Relaxed crystal structures

TaRuSn (F-43m), relaxed in r2SCAN:
{"group": "F-43m", "cell": {"a": 6.181}, "sites": [["Ta", "4a", 0, 0, 0], ["Sn", "4b", 0.5, 0.5, 0.5], ["Ru", "4c", 0.25, 0.25, 0.25]]}

TaRuGe (F-43m), relaxed in r2SCAN:
{"group": "F-43m", "cell": {"a": 5.957}, "sites": [["Ta", "4a", 0, 0, 0], ["Ge", "4b", 0.5, 0.5, 0.5], ["Ru", "4c", 0.25, 0.25, 0.25]]}

TiTaRe (I4mm), relaxed in r2SCAN:
{"group": "I4mm", "cell": {"a": 3.168, "c": 9.681}, "sites": [["Re", "2a", 0, 0, 0], ["Ta", "2a", 0, 0, 0.3438], ["Ti", "2a", 0, 0, 0.6574]]}

TiTaTc (I4mm), relaxed in r2SCAN:
{"group": "I4mm", "cell": {"a": 3.148, "c": 9.699}, "sites": [["Tc", "2a", 0, 0, 0], ["Ta", "2a", 0, 0, 0.3443], ["Ti", "2a", 0, 0, 0.6568]]}

TiTaTc (P3m1), relaxed in r2SCAN:
{"group": "P3m1", "cell": {"a": 4.374, "c": 2.919}, "sites": [["Tc", "1a", 0, 0, 0], ["Ta", "1b", "1/3", "2/3", 0.2946], ["Ti", "1c", "2/3", "1/3", 0.6987]]}

TiTaP (P-62m), relaxed in r2SCAN:
{"group": "P-62m", "cell": {"a": 6.843, "c": 3.388}, "sites": [["Ta", "3f", 0.2603, 0, 0], ["Ti", "3g", 0.5944, 0, 0.5], ["P", "2c", "1/3", "2/3", 0], ["P", "1b", 0, 0, 0.5]]}

TiTaP (P-62m), relaxed in r2SCAN:
{"group": "P-62m", "cell": {"a": 6.71, "c": 3.429}, "sites": [["Ti", "3f", 0.2547, 0, 0], ["Ta", "3g", 0.5844, 0, 0.5], ["P", "2c", "1/3", "2/3", 0], ["P", "1b", 0, 0, 0.5]]}

TiTaRe (I4mm), relaxed in PBEsol:
{"group": "I4mm", "cell": {"a": 3.145, "c": 9.601}, "sites": [["Re", "2a", 0, 0, 0], ["Ta", "2a", 0, 0, 0.3417], ["Ti", "2a", 0, 0, 0.6577]]}
